Relaxed crystal structures

Ta2Te (P4/nmm), relaxed in optB86b-vdW:
{"group": "P4/nmm", "origin": 2, "cell": {"a": 3.447, "c": 10.872}, "sites": [["Ta", "2c", 0.25, 0.25, 0.0703], ["Ta", "2c", 0.25, 0.25, 0.7896], ["Te", "2c", 0.25, 0.25, 0.3542]]}

Ta2S (P4/nmm), relaxed in optB86b-vdW:
{"group": "P4/nmm", "origin": 2, "cell": {"a": 3.316, "c": 9.189}, "sites": [["Ta", "2c", 0.25, 0.25, 0.0839], ["Ta", "2c", 0.25, 0.25, 0.7298], ["S", "2c", 0.25, 0.25, 0.3772]]}

Ta2S (Cmcm), no spin, relaxed in optB86b-vdW:
{"group": "Cmcm", "cell": {"a": 3.305, "b": 19.946, "c": 3.322}, "sites": [["Ta", "4c", 0, 0.2881, 0.25], ["Ta", "4c", 0, 0.1278, 0.25], ["S", "4c", 0, 0.4236, 0.25]]}

In3Se4 (R-3m), relaxed in optB86b-vdW:
{"group": "R-3m", "cell": {"a": 4.025, "c": 38.045}, "sites": [["In", "3a", 0, 0, 0], ["In", "6c", 0, 0, 0.4273], ["Se", "6c", 0, 0, 0.129], ["Se", "6c", 0, 0, 0.2899]]}

In3Se4 (R-3m), relaxed in optB86b-vdW:
{"group": "R-3m", "cell": {"a": 4.175, "c": 40.714}, "sites": [["In", "3a", 0, 0, 0], ["In", "6c", 0, 0, 0.2318], ["Se", "6c", 0, 0, 0.1303], ["Se", "6c", 0, 0, 0.2958]]}

Zr3Te2 (I4/mmm), relaxed in optB86b-vdW:
{"group": "I4/mmm", "cell": {"a": 3.742, "c": 17.89}, "sites": [["Zr", "2a", 0, 0, 0], ["Zr", "4e", 0, 0, 0.4014], ["Te", "4e", 0, 0, 0.1697]]}
